Relaxed structures: R-3m Bi2Te3(0001) on P-3m1 La2O3(0001)

3 cells of Bi2Te3(0001) on 4 of La2O3(0001), with [1-100] along [11-20]; the film is strained by +3.1% and +3.1% in the plane and −4.1% along its normal. The learned potential PET-MAD placed the film on the substrate, for up to three pairs of terminations. DFT then relaxed up to 6 Å on each side of the interface, with the rest of the substrate held and the rest of the film rigid, and the same atoms of each slab alone.

The strained slab of R-3m Bi2Te3(0001) alone (18 Bi and 27 Te atoms), relaxed in r2SCAN+rVV10:
45
Lattice="7.8482 0 0 -3.9241 6.7967 0 0 0 40.96" pbc="T T F"
Te 7.147 0.813 6.738
Te 3.222 3.077 6.737
Te -0.701 5.343 6.738
Bi 1.916 0.813 8.375
Bi 5.839 3.079 8.375
Bi 1.916 5.344 8.374
Te 4.531 0.811 10.36
Te 0.606 3.077 10.36
Te 4.53 5.343 10.36
Bi 7.146 0.812 12.348
Bi 3.222 3.078 12.348
Bi -0.702 5.343 12.348
Te 1.914 0.811 13.992
Te 5.838 3.077 13.992
Te 1.914 5.342 13.992
Te 4.533 0.812 16.867
Te 0.609 3.078 16.867
Te 4.533 5.343 16.867
Bi 7.15 0.812 18.51
Bi 3.226 3.077 18.51
Bi -0.698 5.343 18.51
Te 1.915 0.811 20.477
Te 5.84 3.077 20.477
Te 1.915 5.343 20.477
Bi 4.53 0.812 22.445
Bi 0.606 3.078 22.445
Bi 4.53 5.343 22.445
Te 7.146 0.811 24.09
Te 3.222 3.077 24.09
Te -0.703 5.342 24.09
Te 1.917 0.812 26.964
Te 5.841 3.078 26.964
Te 1.917 5.343 26.964
Bi 4.534 0.812 28.608
Bi 0.61 3.077 28.608
Bi 4.534 5.343 28.608
Te 7.151 0.815 30.577
Te 3.227 3.08 30.577
Te -0.697 5.346 30.577
Bi 1.919 0.814 32.589
Bi 5.843 3.08 32.589
Bi 1.919 5.345 32.589
Te 4.536 0.815 34.226
Te 0.612 3.08 34.226
Te 4.536 5.346 34.226
